Relaxed structures from a DFT study of gaseous LaCp3; name: tris(cyclopentadienyl)lanthanum

They can include metastable forms and fragments. An ion may have rearranged or come apart. Learned potentials proposed many of the starting structures.

The neutral form of LaCp3 (15 C, 15 H and 1 La atoms, singlet), relaxed in ωB97X-D3(BJ):
31
pbc="F F F"
La 0 0 0
C -1.678 0.92 -2.04
C -0.966 -0.153 -2.621
C 0.39 0.248 -2.765
C 0.507 1.575 -2.287
C -0.764 1.987 -1.823
H -2.745 0.934 -1.812
H -1.385 -1.115 -2.919
H 1.191 -0.344 -3.213
H 1.418 2.173 -2.275
H -1.01 2.971 -1.416
C 2.579 -0.344 1.045
C 2.681 0.78 0.18
C 1.959 1.845 0.763
C 1.409 1.383 1.989
C 1.808 0.037 2.168
H 3.054 -1.316 0.894
H 3.234 0.817 -0.76
H 1.853 2.85 0.351
H 0.825 1.977 2.695
H 1.562 -0.596 3.021
C -1.228 -2.502 0.299
C -2.314 -1.614 0.118
C -2.386 -0.773 1.254
C -1.356 -1.161 2.154
C -0.642 -2.228 1.565
H -0.926 -3.294 -0.391
H -2.978 -1.581 -0.746
H -3.134 0.003 1.43
H -1.162 -0.721 3.133
H 0.202 -2.759 2.009

The cation of LaCp3 (15 C, 15 H and 1 La atoms, charge +1, doublet), relaxed in ωB97X-D3(BJ):
31
pbc="F F F"
La 0.145 0.092 -0.151
C 1.794 -1.997 0.586
C 2.285 -0.892 1.336
C 2.852 0.038 0.425
C 2.714 -0.489 -0.882
C 2.061 -1.751 -0.78
H 1.348 -2.904 0.999
H 2.313 -0.818 2.424
H 3.358 0.968 0.691
H 3.091 -0.036 -1.801
H 1.847 -2.429 -1.609
C -2.097 1.051 1.476
C -0.965 1.813 1.913
C -0.133 0.956 2.625
C -0.721 -0.391 2.586
C -1.899 -0.326 1.862
H -2.989 1.453 0.994
H -0.84 2.891 1.796
H 0.773 1.231 3.167
H -0.315 -1.268 3.092
H -2.604 -1.14 1.689
C -1.299 -0.808 -2.302
C -2.197 0.067 -1.642
C -1.697 1.393 -1.774
C -0.494 1.333 -2.522
C -0.252 -0.024 -2.857
H -1.424 -1.886 -2.423
H -3.141 -0.221 -1.177
H -2.19 2.304 -1.431
H 0.108 2.187 -2.839
H 0.57 -0.396 -3.47

The anion of LaCp3 (15 C, 15 H and 1 La atoms, charge -1, doublet), relaxed in ωB97X-D3(BJ):
31
pbc="F F F"
La -0.002 0 0
C 0.473 -1.205 -2.531
C 0.248 -2.307 -1.665
C -1.113 -2.297 -1.284
C -1.741 -1.189 -1.911
C -0.759 -0.519 -2.686
H 1.422 -0.942 -3.003
H 1.005 -3.017 -1.327
H -1.593 -2.999 -0.599
H -2.793 -0.913 -1.823
H -0.922 0.375 -3.29
C -0.517 -1.398 2.424
C 0.068 -0.177 2.85
C 1.427 -0.182 2.465
C 1.695 -1.406 1.798
C 0.492 -2.158 1.778
H -1.554 -1.703 2.581
H -0.453 0.636 3.359
H 2.142 0.628 2.623
H 2.658 -1.717 1.39
H 0.363 -3.147 1.335
C -0.996 2.485 -0.995
C 0.365 2.477 -1.374
C 1.153 2.591 -0.198
C 0.268 2.676 0.907
C -1.062 2.605 0.418
H -1.851 2.388 -1.667
H 0.748 2.367 -2.39
H 2.243 2.625 -0.157
H 0.56 2.773 1.954
H -1.974 2.647 1.017
